Relaxed structures from a DFT study of Al on Si's site at the single Shockley stacking fault (3,1) on (0001) in SiC (P63mc); 4H polytype

They can include metastable forms, forms that only their symmetry keeps from distorting, and reference structures, such as a clean host or a free molecule. Many lattices were held, and may come from another functional. Learned potentials proposed many of the starting structures, and made any amorphous part.

A periodic cell with the fault and a point defect at one site (1 Al, 144 C and 143 Si atoms, charge -1), relaxed in r2SCAN:
288
Lattice="9.2277 -5.3276 0 0 10.6552 0 -1.538 -0.8879 30.2142" pbc="T T T"
Si 4.615 -2.663 -0.001
Si 7.691 -2.663 0
Si 0.001 0.001 -0.001
Si 3.077 0.001 -0.001
Si 6.153 0.001 -0.001
Si 1.539 2.664 -0.001
Si 4.615 2.664 -0.001
Si 7.691 2.664 -0.001
Si 0.001 5.328 -0.001
Si 3.077 5.328 -0.001
Si 6.153 5.328 -0.001
Si 1.539 7.992 0
C 4.615 -2.663 1.895
C 7.691 -2.663 1.896
C 0.001 0.001 1.896
C 3.077 0.001 1.895
C 6.153 0.001 1.895
C 1.539 2.664 1.895
C 4.615 2.664 1.895
C 7.691 2.664 1.895
C 0.001 5.328 1.896
C 3.077 5.328 1.895
C 6.153 5.328 1.895
C 1.539 7.992 1.896
Si 7.691 -4.439 2.517
Si 3.077 -1.775 2.517
Si 6.153 -1.775 2.517
Si 1.539 0.888 2.517
Si 4.615 0.889 2.517
Si 7.691 0.889 2.517
Si 0.001 3.552 2.517
Si 3.077 3.552 2.517
Si 6.153 3.552 2.516
Si 1.539 6.216 2.517
Si 4.615 6.216 2.517
Si 0.001 8.88 2.517
C 7.691 -4.44 4.405
C 3.077 -1.776 4.405
C 6.153 -1.776 4.405
C 1.539 0.888 4.405
C 4.615 0.888 4.405
C 7.691 0.888 4.405
C 0.001 3.552 4.405
C 3.077 3.552 4.405
C 6.153 3.552 4.405
C 1.539 6.216 4.405
C 4.615 6.216 4.405
C 0.001 8.88 4.405
Si 6.153 -3.552 5.036
Si 1.539 -0.888 5.036
Si 4.615 -0.888 5.036
Si 7.691 -0.888 5.036
Si 0.001 1.776 5.036
Si 3.077 1.776 5.036
Si 6.153 1.776 5.036
Si 1.539 4.44 5.036
Si 4.615 4.44 5.036
Si 7.691 4.44 5.036
Si 0.001 7.104 5.036
Si 3.077 7.104 5.036
C 6.152 -3.552 6.928
C 1.538 -0.889 6.928
C 4.614 -0.888 6.928
C 7.69 -0.889 6.928
C 0 1.775 6.928
C 3.076 1.775 6.928
C 6.152 1.775 6.928
C 1.538 4.439 6.928
C 4.614 4.439 6.928
C 7.69 4.439 6.928
C 0 7.103 6.928
C 3.076 7.103 6.928
Si 7.69 -4.44 7.554
Si 3.076 -1.776 7.554
Si 6.152 -1.776 7.554
Si 1.538 0.887 7.554
Si 4.614 0.887 7.554
Si 7.69 0.887 7.554
Si 0 3.551 7.554
Si 3.076 3.551 7.554
Si 6.152 3.551 7.554
Si 1.538 6.215 7.554
Si 4.614 6.215 7.554
Si 0 8.879 7.554
C 7.69 -4.441 9.438
C 3.076 -1.777 9.438
C 6.152 -1.777 9.438
C 1.538 0.887 9.439
C 4.614 0.887 9.439
C 7.69 0.887 9.438
C 0 3.551 9.438
C 3.076 3.551 9.439
C 6.152 3.551 9.438
C 1.538 6.215 9.438
C 4.614 6.215 9.438
C 0 8.879 9.438
Si 4.614 -2.665 10.073
Si 7.69 -2.665 10.073
Si 0 -0.001 10.074
Si 3.076 -0.001 10.074
Si 6.152 -0.001 10.074
Si 1.538 2.663 10.074
Si 4.614 2.663 10.074
Si 7.69 2.663 10.073
Si 0 5.327 10.073
Si 3.076 5.327 10.073
Si 6.152 5.327 10.073
Si 1.538 7.991 10.073
C 4.614 -2.664 11.961
C 7.691 -2.665 11.962
C 0.001 -0.001 11.963
C 3.076 -0.001 11.963
C 6.152 -0.001 11.963
C 1.539 2.663 11.963
C 4.614 2.663 11.963
C 7.69 2.663 11.962
C 0.001 5.327 11.962
C 3.076 5.326 11.963
C 6.152 5.326 11.962
C 1.538 7.991 11.962
Si 7.69 -4.441 12.592
Si 3.076 -1.777 12.593
Si 6.153 -1.777 12.592
Si 1.539 0.887 12.595
Si 4.614 0.887 12.595
Si 7.691 0.887 12.592
Si 0.001 3.551 12.593
Si 3.076 3.55 12.595
Si 6.152 3.551 12.593
Si 1.539 6.215 12.592
Si 4.614 6.215 12.592
Si 0 8.878 12.592
C 7.69 -4.441 14.472
C 3.077 -1.776 14.474
C 6.154 -1.777 14.472
C 1.539 0.888 14.476
C 4.615 0.887 14.476
C 7.692 0.886 14.472
C 0.001 3.551 14.474
C 3.077 3.551 14.476
C 6.153 3.551 14.474
C 1.539 6.217 14.472
C 4.615 6.216 14.472
C 0 8.878 14.472
Si 6.153 -3.552 15.106
Si 1.537 -0.889 15.106
Si 4.617 -0.889 15.107
Si 7.692 -0.889 15.107
Si 0 1.774 15.106
Si 3.077 1.775 15.118
Si 6.154 1.774 15.107
Si 1.539 4.441 15.106
Si 4.614 4.441 15.106
Si 7.69 4.438 15.107
Si 0.001 7.103 15.106
Si 3.077 7.104 15.107
C 6.153 -3.552 16.986
C 1.535 -0.891 16.982
C 4.618 -0.891 16.982
C 7.691 -0.889 16.989
C -0.004 1.773 16.982
C 3.077 1.776 16.999
C 6.157 1.774 16.982
C 1.538 4.444 16.982
C 4.615 4.444 16.982
C 7.69 4.439 16.989
C 0.001 7.103 16.986
C 3.077 7.104 16.989
Si 4.616 -2.664 17.626
Si 7.689 -2.665 17.626
Si 0.002 0.001 17.624
Si 3.076 -0.012 17.635
Si 6.151 0.001 17.623
Si 1.529 2.669 17.635
Si 4.625 2.669 17.635
Si 7.691 2.662 17.626
Si 0.001 5.328 17.626
Si 3.077 5.325 17.623
Si 6.152 5.328 17.626
Si 1.537 7.99 17.626
C 4.62 -2.679 19.515
C 7.674 -2.662 19.515
C 3.076 -0.087 19.484
C 0.004 0.002 19.513
C 6.148 0.002 19.513
C 1.463 2.707 19.484
C 4.69 2.707 19.484
C 7.706 2.666 19.516
C -0.01 5.34 19.515
C 3.076 5.323 19.513
C 6.162 5.34 19.516
C 1.532 7.976 19.515
Si 6.152 -3.552 20.142
Si 1.551 -0.896 20.133
Si 4.601 -0.895 20.132
Si 7.685 -0.886 20.138
Si 0 1.79 20.132
Al 3.076 1.775 20.136
Si 6.152 1.79 20.133
Si 1.526 4.431 20.132
Si 4.627 4.432 20.133
Si 7.695 4.442 20.138
Si 0 7.103 20.142
Si 3.076 7.097 20.138
C 6.152 -3.552 22.04
C 1.54 -0.889 22.036
C 4.612 -0.889 22.036
C 7.689 -0.888 22.036
C 0 1.778 22.036
C 6.151 1.778 22.036
C 1.536 4.438 22.036
C 4.615 4.438 22.036
C 7.691 4.44 22.037
C 0 7.103 22.04
C 3.076 7.102 22.036
C 3.076 1.775 22.121
Si 4.613 -2.662 22.655
Si 7.692 -2.665 22.655
Si 0.003 0.002 22.651
Si 3.076 0.013 22.664
Si 6.148 0.002 22.651
Si 1.549 2.657 22.664
Si 4.602 2.657 22.664
Si 7.687 2.663 22.655
Si 0.002 5.325 22.655
Si 3.076 5.323 22.651
Si 6.15 5.325 22.655
Si 1.539 7.994 22.655
C 0.001 0.001 24.548
C 6.15 0.001 24.549
C 3.076 5.326 24.549
C 4.613 -2.665 24.551
C 7.689 -2.663 24.551
C 3.076 -0.01 24.564
C 1.529 2.669 24.564
C 4.622 2.669 24.564
C 7.69 2.665 24.551
C -0.002 5.328 24.551
C 6.153 5.328 24.551
C 1.538 7.99 24.551
Si 7.691 -4.439 25.173
Si 3.076 -1.778 25.18
Si 6.151 -1.775 25.173
Si 1.539 0.889 25.176
Si 4.612 0.889 25.176
Si 7.689 0.889 25.173
Si -0.002 3.553 25.18
Si 3.076 3.55 25.176
Si 6.154 3.553 25.18
Si 1.538 6.214 25.173
Si 4.614 6.214 25.173
Si 0.001 8.88 25.173
C 7.691 -4.439 27.075
C 3.076 -1.779 27.08
C 6.151 -1.775 27.075
C 1.538 0.888 27.078
C 4.614 0.888 27.078
C 7.689 0.889 27.075
C -0.003 3.554 27.08
C 3.076 3.553 27.078
C 6.155 3.554 27.08
C 1.538 6.215 27.075
C 4.614 6.215 27.075
C 0.001 8.88 27.075
Si 4.614 -2.665 27.694
Si 7.689 -2.663 27.694
Si 0.001 0.001 27.693
Si 3.076 -0.001 27.693
Si 6.152 0.001 27.693
Si 1.538 2.665 27.693
Si 4.615 2.665 27.693
Si 7.691 2.665 27.694
Si -0.001 5.329 27.694
Si 3.076 5.328 27.693
Si 6.153 5.329 27.694
Si 1.538 7.991 27.694
C 4.615 -2.664 29.587
C 7.69 -2.663 29.587
C 0.001 0 29.586
C 3.077 0 29.587
C 6.153 0 29.586
C 1.539 2.665 29.587
C 4.615 2.665 29.587
C 7.691 2.664 29.587
C 0.001 5.329 29.587
C 3.077 5.329 29.586
C 6.153 5.329 29.587
C 1.538 7.992 29.587

A periodic cell with the fault and a point defect at one site (1 Al, 144 C and 143 Si atoms, charge -1), relaxed in r2SCAN:
288
Lattice="9.2277 -5.3276 0 0 10.6552 0 -1.538 -0.8879 30.2142" pbc="T T T"
Si 4.614 -2.664 0.006
Si 7.692 -2.664 0.003
Si 3.087 -0.005 0.013
Si 6.153 0.002 0.006
Si 1.539 2.677 0.013
Si 4.613 2.664 0.003
Si 7.691 2.663 0.006
Si 0 5.329 0.006
Si 3.078 5.329 0.006
Si 6.152 5.329 0.006
Si 9.218 5.323 0.013
Si 1.539 7.994 0.003
C 4.624 -2.675 1.896
C 7.694 -2.665 1.893
C -0.075 -0.042 1.864
C 3.152 -0.042 1.863
C 6.168 -0.001 1.896
C 4.611 2.663 1.893
C 7.681 2.652 1.896
C 1.539 2.751 1.863
C -0.005 5.343 1.896
C 3.083 5.343 1.896
C 6.137 5.326 1.896
C 1.539 7.996 1.893
Si 7.691 -4.452 2.507
Si 3.088 -1.768 2.507
Si 6.158 -1.778 2.513
Al 1.539 0.888 2.509
Si 4.614 0.875 2.507
Si 7.691 0.889 2.517
Si 6.148 3.55 2.513
Si 0.013 3.559 2.507
Si 3.065 3.559 2.507
Si 1.539 6.222 2.513
Si 4.615 6.217 2.517
Si -0.011 8.888 2.507
C 7.691 -4.439 4.407
C 3.076 -1.775 4.406
C 6.153 -1.776 4.407
C 4.614 0.889 4.406
C 7.69 0.888 4.409
C 0 3.552 4.406
C 3.076 3.552 4.406
C 6.152 3.552 4.407
C 1.538 6.217 4.407
C 4.614 6.216 4.409
C 0 8.88 4.406
C 1.538 0.889 4.492
Si 6.155 -3.553 5.031
Si 1.538 -0.875 5.04
Si 4.611 -0.886 5.03
Si 7.693 -0.889 5.031
Si 0.011 1.77 5.04
Si 3.065 1.77 5.04
Si 6.149 1.775 5.031
Si 1.538 4.438 5.03
Si 4.611 4.438 5.031
Si 7.692 4.442 5.03
Si 0 7.108 5.031
Si 3.076 7.108 5.031
C 6.15 -3.551 6.932
C 1.537 -0.898 6.945
C 4.612 -0.887 6.933
C 7.688 -0.887 6.932
C -0.009 1.781 6.945
C 3.084 1.781 6.945
C 6.152 1.777 6.932
C 1.537 4.439 6.933
C 4.614 4.441 6.932
C 7.69 4.441 6.933
C -0.001 7.103 6.932
C 3.075 7.103 6.932
Si 6.15 -1.775 7.548
Si 1.538 0.888 7.544
Si 7.689 0.888 7.548
Si 6.152 3.552 7.548
Si 1.537 6.215 7.548
Si 4.613 6.216 7.548
Si 7.689 -4.438 7.553
Si 3.074 -1.777 7.552
Si 4.614 0.89 7.552
Si -0.002 3.552 7.552
Si 3.077 3.552 7.552
Si 0.001 8.878 7.553
C 7.687 -4.441 9.447
C 3.077 -1.777 9.447
C 6.152 -1.776 9.443
C 1.538 0.888 9.444
C 4.615 0.887 9.446
C 7.689 0.888 9.443
C 0 3.554 9.447
C 3.076 3.554 9.446
C 6.151 3.552 9.443
C 1.538 6.216 9.443
C 4.613 6.216 9.443
C -0.002 8.879 9.447
Si 4.614 -2.664 10.07
Si 7.69 -2.664 10.069
Si 0 0.001 10.069
Si 3.076 0 10.069
Si 6.152 0 10.07
Si 1.538 2.664 10.069
Si 4.613 2.664 10.069
Si 7.689 2.664 10.07
Si 0 5.329 10.07
Si 3.076 5.329 10.07
Si 6.151 5.327 10.07
Si 1.538 7.992 10.069
C 4.615 -2.664 11.968
C 7.69 -2.664 11.968
C 0 0 11.968
C 3.076 0 11.968
C 6.153 0 11.968
C 1.538 2.664 11.968
C 4.614 2.664 11.968
C 7.689 2.664 11.968
C 0 5.329 11.968
C 3.076 5.329 11.968
C 6.151 5.327 11.968
C 1.538 7.992 11.968
Si 7.69 -4.44 12.587
Si 3.076 -1.776 12.587
Si 6.152 -1.776 12.588
Si 1.538 0.888 12.587
Si 4.614 0.888 12.587
Si 7.69 0.888 12.588
Si 0 3.552 12.587
Si 3.076 3.552 12.587
Si 6.151 3.552 12.588
Si 1.538 6.216 12.588
Si 4.614 6.216 12.588
Si 0 8.88 12.587
C 7.69 -4.439 14.479
C 3.076 -1.775 14.478
C 6.152 -1.775 14.479
C 1.538 0.888 14.478
C 4.614 0.888 14.478
C 7.69 0.888 14.479
C 0 3.552 14.478
C 3.076 3.552 14.478
C 6.152 3.552 14.479
C 1.538 6.216 14.479
C 4.614 6.216 14.479
C 0 8.88 14.478
Si 6.152 -3.551 15.102
Si 1.538 -0.888 15.102
Si 4.614 -0.888 15.102
Si 7.69 -0.888 15.102
Si 0 1.776 15.102
Si 3.076 1.776 15.101
Si 6.152 1.776 15.102
Si 1.538 4.44 15.102
Si 4.614 4.44 15.102
Si 7.69 4.44 15.102
Si 0 7.104 15.102
Si 3.076 7.104 15.102
C 6.152 -3.551 16.991
C 1.538 -0.887 16.991
C 4.614 -0.887 16.991
C 7.69 -0.888 16.991
C 0 1.776 16.991
C 3.076 1.776 16.99
C 6.152 1.776 16.991
C 1.538 4.44 16.991
C 4.614 4.44 16.991
C 7.69 4.44 16.991
C 0 7.104 16.991
C 3.076 7.104 16.991
Si 4.614 -2.663 17.621
Si 7.69 -2.664 17.621
Si 0 0 17.621
Si 3.076 0 17.621
Si 6.152 0 17.621
Si 1.538 2.664 17.621
Si 4.614 2.664 17.621
Si 7.69 2.664 17.621
Si 0 5.328 17.621
Si 3.076 5.328 17.621
Si 6.152 5.328 17.621
Si 1.538 7.992 17.621
C 4.614 -2.664 19.512
C 7.69 -2.664 19.513
C 0 0 19.513
C 3.076 0 19.512
C 6.152 0 19.512
C 1.538 2.664 19.512
C 4.614 2.664 19.512
C 7.69 2.664 19.513
C 0 5.328 19.513
C 3.076 5.328 19.512
C 6.152 5.328 19.513
C 1.538 7.992 19.512
Si 6.152 -3.552 20.144
Si 1.538 -0.888 20.144
Si 4.614 -0.888 20.144
Si 7.69 -0.888 20.144
Si 0 1.776 20.144
Si 3.076 1.776 20.144
Si 6.152 1.776 20.144
Si 1.538 4.439 20.144
Si 4.614 4.44 20.144
Si 7.69 4.44 20.144
Si 0 7.103 20.144
Si 3.076 7.103 20.144
C 6.151 -3.552 22.034
C 1.537 -0.888 22.034
C 4.613 -0.888 22.033
C 7.689 -0.889 22.033
C 0 1.775 22.034
C 3.076 1.775 22.034
C 6.152 1.775 22.033
C 1.538 4.439 22.033
C 4.613 4.439 22.033
C 7.689 4.439 22.034
C 0 7.103 22.034
C 3.075 7.103 22.033
Si 4.613 -2.664 22.662
Si 7.689 -2.664 22.663
Si 0 0 22.663
Si 3.075 -0.001 22.663
Si 6.151 -0.001 22.662
Si 1.538 2.663 22.663
Si 4.614 2.663 22.662
Si 7.689 2.663 22.663
Si 0 5.327 22.662
Si 3.075 5.327 22.662
Si 6.151 5.327 22.663
Si 1.537 7.991 22.663
C 4.613 -2.664 24.543
C 7.689 -2.664 24.545
C 0 0 24.545
C 3.076 0 24.545
C 6.152 0 24.543
C 1.538 2.663 24.545
C 4.614 2.663 24.544
C 7.69 2.663 24.545
C 0 5.327 24.543
C 3.076 5.327 24.543
C 6.152 5.327 24.545
C 1.538 7.991 24.545
Si 7.69 -4.44 25.183
Si 3.076 -1.776 25.182
Si 6.151 -1.776 25.181
Si 1.537 0.887 25.183
Si 4.615 0.888 25.181
Si 7.69 0.887 25.181
Si 0 3.552 25.181
Si 3.077 3.552 25.181
Si 6.152 3.552 25.182
Si 1.538 6.215 25.181
Si 4.613 6.216 25.181
Si 0 8.88 25.183
C 7.69 -4.44 27.07
C 3.076 -1.776 27.069
C 6.15 -1.775 27.067
C 1.538 0.888 27.071
C 4.616 0.889 27.067
C 7.691 0.886 27.067
C 0.001 3.551 27.068
C 3.078 3.552 27.067
C 6.152 3.552 27.069
C 1.538 6.214 27.067
C 4.613 6.217 27.067
C 0 8.88 27.071
Si 4.613 -2.663 27.701
Si 7.688 -2.663 27.7
Si 0 0 27.712
Si 3.078 0.002 27.7
Si 6.152 0 27.699
Si 1.54 2.665 27.7
Si 4.615 2.664 27.701
Si 7.691 2.662 27.7
Si 0.001 5.327 27.701
Si 3.076 5.328 27.7
Si 6.151 5.329 27.7
Si 1.538 7.99 27.7
C 4.614 -2.662 29.583
C 7.687 -2.66 29.575
C 0.001 0.001 29.592
C 3.081 0.003 29.575
C 6.153 0.001 29.58
C 1.543 2.668 29.575
C 4.616 2.665 29.582
C 7.69 2.66 29.575
C 0.001 5.327 29.582
C 3.077 5.328 29.58
C 6.148 5.331 29.575
C 1.54 7.987 29.575

A periodic cell with the fault and a point defect at one site (1 Al, 144 C and 143 Si atoms, charge -1), relaxed in r2SCAN:
288
Lattice="9.2277 -5.3276 0 0 10.6552 0 -1.538 -0.8879 30.2142" pbc="T T T"
Al 0.001 0.001 0.003
Si 6.153 0.001 -0.003
Si 3.077 5.328 -0.003
C 4.614 -2.663 1.895
C 7.689 -2.665 1.895
C 3.077 0.003 1.895
C 6.153 0.001 1.897
C 1.541 2.663 1.895
C 4.616 2.665 1.895
C 7.693 2.664 1.895
C 0.001 5.327 1.895
C 3.077 5.328 1.897
C 6.154 5.331 1.895
C 1.537 7.992 1.895
C 0.001 0.001 1.984
Si 7.702 -4.445 2.523
Si 3.073 -1.773 2.508
Si 6.154 -1.777 2.512
Si 1.528 0.882 2.523
Si 4.612 0.888 2.512
Si 7.692 0.891 2.512
Si 0.001 3.548 2.508
Si 3.076 3.55 2.512
Si 6.157 3.555 2.508
Si 1.538 6.219 2.512
Si 4.618 6.216 2.512
Si 0.001 8.893 2.523
C 7.682 -4.434 4.422
C 3.075 -1.775 4.406
C 6.151 -1.775 4.408
C 1.547 0.893 4.423
C 4.616 0.89 4.408
C 7.691 0.887 4.408
C 0.001 3.551 4.406
C 3.078 3.552 4.408
C 6.154 3.553 4.406
C 1.538 6.214 4.408
C 4.614 6.217 4.408
C 0 8.87 4.422
Si 6.15 -3.55 5.038
Si 1.537 -0.887 5.035
Si 4.613 -0.887 5.031
Si 7.69 -0.889 5.031
Si 0 1.775 5.034
Si 3.079 1.778 5.038
Si 6.154 1.777 5.031
Si 1.539 4.439 5.031
Si 4.616 4.441 5.031
Si 7.692 4.441 5.035
Si 0.001 7.101 5.038
Si 3.075 7.104 5.031
C 6.148 -3.55 6.937
C 1.538 -0.888 6.935
C 4.613 -0.887 6.932
C 7.689 -0.889 6.932
C -0.001 1.776 6.935
C 3.079 1.778 6.937
C 6.152 1.776 6.932
C 1.538 4.439 6.932
C 4.614 4.441 6.932
C 7.689 4.439 6.935
C -0.001 7.1 6.937
C 3.074 7.103 6.932
Si 7.688 -4.439 7.551
Si 3.075 -1.776 7.55
Si 6.15 -1.775 7.551
Si 1.538 0.888 7.55
Si 4.615 0.889 7.551
Si 7.689 0.887 7.551
Si -0.001 3.551 7.55
Si 3.076 3.552 7.551
Si 6.151 3.552 7.55
Si 1.537 6.214 7.551
Si 4.612 6.216 7.551
Si -0.001 8.878 7.55
C 7.689 -4.439 9.443
C 3.076 -1.776 9.443
C 6.151 -1.775 9.443
C 1.537 0.888 9.443
C 4.614 0.888 9.444
C 7.689 0.888 9.443
C -0.001 3.552 9.443
C 3.075 3.553 9.444
C 6.151 3.552 9.443
C 1.538 6.215 9.444
C 4.613 6.216 9.443
C -0.001 8.879 9.443
Si 4.613 -2.664 10.07
Si 7.689 -2.663 10.07
Si -0.001 0 10.069
Si 3.075 0 10.07
Si 6.151 0 10.071
Si 1.537 2.664 10.07
Si 4.613 2.664 10.07
Si 7.689 2.664 10.07
Si -0.001 5.328 10.07
Si 3.075 5.328 10.071
Si 6.151 5.328 10.07
Si 1.537 7.991 10.07
C 4.613 -2.664 11.967
C 7.689 -2.663 11.966
C 0 0 11.966
C 3.076 0 11.966
C 6.151 0 11.967
C 1.537 2.664 11.966
C 4.613 2.664 11.967
C 7.689 2.664 11.966
C -0.001 5.328 11.967
C 3.075 5.328 11.967
C 6.151 5.328 11.966
C 1.537 7.992 11.966
Si 7.689 -4.439 12.587
Si 3.075 -1.776 12.588
Si 6.151 -1.775 12.588
Si 1.537 0.888 12.587
Si 4.613 0.888 12.588
Si 7.689 0.888 12.588
Si 0 3.552 12.588
Si 3.075 3.552 12.588
Si 6.151 3.552 12.588
Si 1.538 6.216 12.588
Si 4.613 6.216 12.588
Si 0 8.88 12.588
C 7.69 -4.439 14.477
C 3.076 -1.775 14.477
C 6.152 -1.775 14.477
C 1.539 0.889 14.477
C 4.614 0.889 14.477
C 7.69 0.889 14.477
C 0 3.552 14.477
C 3.076 3.552 14.477
C 6.152 3.552 14.477
C 1.538 6.216 14.477
C 4.614 6.216 14.477
C 0.001 8.88 14.477
Si 6.152 -3.551 15.102
Si 1.539 -0.887 15.102
Si 4.614 -0.887 15.102
Si 7.69 -0.887 15.102
Si 0.001 1.776 15.102
Si 3.076 1.776 15.103
Si 6.152 1.777 15.102
Si 1.538 4.441 15.102
Si 4.614 4.44 15.103
Si 7.69 4.44 15.102
Si 0.001 7.104 15.102
Si 3.076 7.104 15.102
C 6.152 -3.551 16.989
C 1.538 -0.887 16.989
C 4.614 -0.887 16.989
C 7.69 -0.887 16.989
C 0.001 1.776 16.989
C 3.076 1.777 16.989
C 6.152 1.777 16.989
C 1.538 4.44 16.989
C 4.614 4.44 16.989
C 7.69 4.44 16.989
C 0 7.104 16.989
C 3.076 7.104 16.989
Si 4.614 -2.663 17.621
Si 7.69 -2.663 17.621
Si 0 0.001 17.622
Si 3.076 0.001 17.621
Si 6.152 0.001 17.621
Si 1.538 2.664 17.622
Si 4.614 2.664 17.622
Si 7.69 2.665 17.622
Si 0 5.328 17.621
Si 3.076 5.328 17.621
Si 6.152 5.328 17.622
Si 1.538 7.992 17.621
C 4.614 -2.664 19.511
C 7.69 -2.664 19.511
C 0 0 19.511
C 3.076 0.001 19.511
C 6.152 0.001 19.511
C 1.538 2.664 19.511
C 4.614 2.664 19.511
C 7.69 2.664 19.511
C 0 5.328 19.511
C 3.076 5.328 19.511
C 6.152 5.328 19.511
C 1.538 7.992 19.511
Si 6.152 -3.551 20.145
Si 1.538 -0.888 20.145
Si 4.614 -0.888 20.144
Si 7.69 -0.888 20.145
Si 0 1.776 20.145
Si 3.076 1.776 20.145
Si 6.152 1.776 20.145
Si 1.538 4.44 20.144
Si 4.614 4.44 20.145
Si 7.69 4.44 20.146
Si 0 7.104 20.145
Si 3.076 7.104 20.145
C 6.152 -3.552 22.033
C 1.538 -0.888 22.033
C 4.614 -0.887 22.03
C 7.69 -0.888 22.032
C 0 1.776 22.033
C 3.076 1.777 22.032
C 6.152 1.776 22.033
C 1.538 4.44 22.03
C 4.614 4.44 22.033
C 7.69 4.44 22.034
C 0 7.104 22.033
C 3.076 7.104 22.032
Si 4.614 -2.663 22.662
Si 7.69 -2.664 22.664
Si 0 0 22.665
Si 3.077 0 22.662
Si 6.152 0 22.662
Si 1.538 2.665 22.662
Si 4.614 2.664 22.664
Si 7.69 2.664 22.665
Si 0.001 5.328 22.662
Si 3.076 5.328 22.662
Si 6.152 5.328 22.665
Si 1.538 7.992 22.665
C 4.614 -2.662 24.541
C 7.69 -2.664 24.545
C 0.001 0.001 24.545
C 3.079 0 24.542
C 6.152 -0.001 24.542
C 1.539 2.666 24.541
C 4.615 2.665 24.545
C 7.69 2.663 24.545
C 0.002 5.327 24.542
C 3.075 5.328 24.541
C 6.152 5.328 24.545
C 1.538 7.992 24.545
Si 7.691 -4.44 25.188
Si 3.076 -1.774 25.182
Si 6.152 -1.777 25.182
Si 1.542 0.891 25.179
Si 4.616 0.889 25.182
Si 7.69 0.885 25.179
Si 0.001 3.551 25.182
Si 3.077 3.553 25.182
Si 6.153 3.553 25.187
Si 1.538 6.216 25.182
Si 4.611 6.218 25.179
Si 0 8.88 25.187
C 7.691 -4.441 27.072
C 3.075 -1.773 27.07
C 6.151 -1.778 27.07
C 1.548 0.894 27.057
C 4.618 0.889 27.07
C 7.691 0.879 27.057
C 0.002 3.549 27.07
C 3.079 3.555 27.07
C 6.155 3.553 27.072
C 1.536 6.217 27.07
C 4.606 6.221 27.057
C -0.001 8.881 27.072
Si 4.611 -2.663 27.7
Si 7.691 -2.669 27.702
Si 0.012 0.007 27.71
Si 3.079 0.004 27.7
Si 6.155 -0.003 27.7
Si 1.543 2.664 27.7
Si 4.62 2.667 27.702
Si 7.691 2.652 27.71
Si -0.001 5.325 27.7
Si 3.075 5.332 27.7
Si 6.142 5.334 27.711
Si 1.534 7.995 27.702
C 4.605 -2.652 29.585
C 7.691 -2.668 29.586
C 0.072 0.041 29.557
C 3.092 0.004 29.585
C 6.149 -0.014 29.585
C 7.691 2.583 29.557
C 1.55 2.676 29.585
C 4.619 2.667 29.585
C 0.006 5.314 29.585
C 3.062 5.332 29.585
C 6.083 5.369 29.557
C 1.535 7.995 29.585
Si 6.141 -3.56 30.205
Si 3.072 -3.548 30.21
Si 1.538 -0.872 30.205
Si 0.014 1.768 30.204
Si 3.083 1.78 30.21
Si 6.167 1.77 30.204
Si -1.537 4.434 30.21
Si 4.616 4.456 30.204
Si -0.012 7.098 30.204
